Relaxed structures: Fm-3m Au(100) on Pm-3m LaPd3(100)

2 cells of Au(100) on 1 of LaPd3(100), with [010] along [010]; the film is strained by +1.8% and +1.8% in the plane and −3.2% along its normal. The learned potential PET-MAD placed the film on the substrate, for up to three pairs of terminations. DFT then relaxed up to 6 Å on each side of the interface, with the rest of the substrate held and the rest of the film rigid, and the same atoms of each slab alone.

The interface (Au12La3Pd9), relaxed in r2SCAN+rVV10:
24
Lattice="4.1837 0 0 0 4.1837 0 0 0 35.84" pbc="T T F"
La 0 0.001 6.731
Pd 2.091 2.087 7.114
Pd 0.001 2.091 8.936
Pd 2.091 4.181 8.935
Pd 2.089 2.091 11.05
La 4.179 4.182 11.065
Pd 2.088 0 13.123
Pd 4.18 2.092 13.123
La 4.18 0.002 15.22
Pd 2.089 2.094 15.201
Pd 2.09 0.003 17.274
Pd 4.182 2.095 17.274
Au 2.09 2.095 19.13
Au 4.182 0.003 19.152
Au 2.09 0.004 21.126
Au 4.182 2.096 21.126
Au 4.182 0.005 23.109
Au 2.09 2.097 23.11
Au 2.09 0.004 25.085
Au 4.182 2.096 25.085
Au 2.087 2.091 27.093
Au 4.178 4.183 27.093
Au 2.088 0 29.06
Au 4.18 2.092 29.06

The strained slab of Fm-3m Au(100) alone (Au12), relaxed in r2SCAN+rVV10:
12
Lattice="4.1837 0 0 0 4.1837 0 0 0 23.04" pbc="T T F"
Au 0.001 0.009 6.584
Au 2.093 2.102 6.585
Au 2.092 0.01 8.557
Au 0.001 2.101 8.557
Au 0.001 0.009 10.533
Au 2.093 2.102 10.533
Au 2.093 0.009 12.518
Au 0.001 2.101 12.518
Au 4.181 0.004 14.526
Au 2.089 2.096 14.526
Au 2.091 0.005 16.493
Au 4.183 2.097 16.493

The interface (Au12La3Pd9), relaxed in r2SCAN+rVV10:
24
Lattice="4.1837 0 0 0 4.1837 0 0 0 35.84" pbc="T T F"
Pd 4.179 2.089 6.658
Pd 2.089 4.179 6.657
La 0 4.183 8.576
Pd 2.09 2.09 8.679
Pd 0.002 2.092 10.737
Pd 2.091 4.183 10.736
La 0 0.001 12.764
Pd 2.092 2.093 12.809
Pd 2.092 0.003 14.9
Pd 0.001 2.095 14.9
La 0.001 0.007 16.892
Pd 2.093 2.098 17.06
Au 2.093 0.009 19.191
Au 0.001 2.101 19.191
Au 2.093 2.103 21.198
Au 0 0.011 21.25
Au 2.092 0.012 23.194
Au 0 2.104 23.194
Au 0 0.012 25.159
Au 2.092 2.104 25.159
Au 2.088 0.007 27.168
Au 4.18 2.099 27.168
Au 4.181 0.007 29.134
Au 2.089 2.099 29.134
